Relaxed point defects in Na2SiO3 (Cmc21)

Each is one defect in a periodic cell, named by the atoms that it adds and removes. Nearby atoms may have rearranged, and its site needn't be the most stable one. Unless it was free, the lattice is the bulk crystal's, which may come from another functional.

One interstitial Na atom (Na13O18Si6), relaxed in r2SCAN with the lattice free:
37
Lattice="-0.0345 -0.0224 -4.8527 5.2182 -9.2487 -0.0054 -20.9873 18.4314 -0.0646" pbc="T T T"
O -16.939 13.312 -4.868
Na -3.623 -1.412 -4.816
Si -5.389 2.033 -4.732
Si -10.523 5.111 -4.642
O -15.435 9.62 -4.417
Na 2.418 -6.369 -3.813
O -5.296 2.52 -3.111
O -10.622 5.559 -3.029
Si -15.729 10.095 -2.84
Na -19.088 16.16 -2.659
O 3.697 -7.913 -2.642
O 1.54 -4.64 -2.61
O -11.785 7.994 -2.575
Na -1.604 -2.012 -2.523
Na -8.575 4.28 -2.467
O -6.403 4.944 -2.526
Na -12.456 10.267 -2.48
O -14.684 11.265 -2.484
Na -3.911 0.638 -2.425
O -9.081 7.642 -2.418
Si -5.136 3.992 -2.297
Si -10.555 7.025 -2.229
Na -16.737 12.814 -2.199
O -20.668 17.932 -1.981
O -5.139 3.514 -0.677
O -10.739 6.569 -0.616
Si 0.243 -1.002 -0.31
Na -1.813 0.867 -0.336
Na 1.978 -4.077 -0.223
O -6.78 1.39 -0.15
O -1.251 -1.569 -0.07
O -4.041 1.123 -0.074
O -9 4.605 -0.084
Na -12.211 8.325 -0.051
Na -14.135 11.539 -0.141
O -19.484 16.498 -0.11
Na -6.755 5.26 -0.035
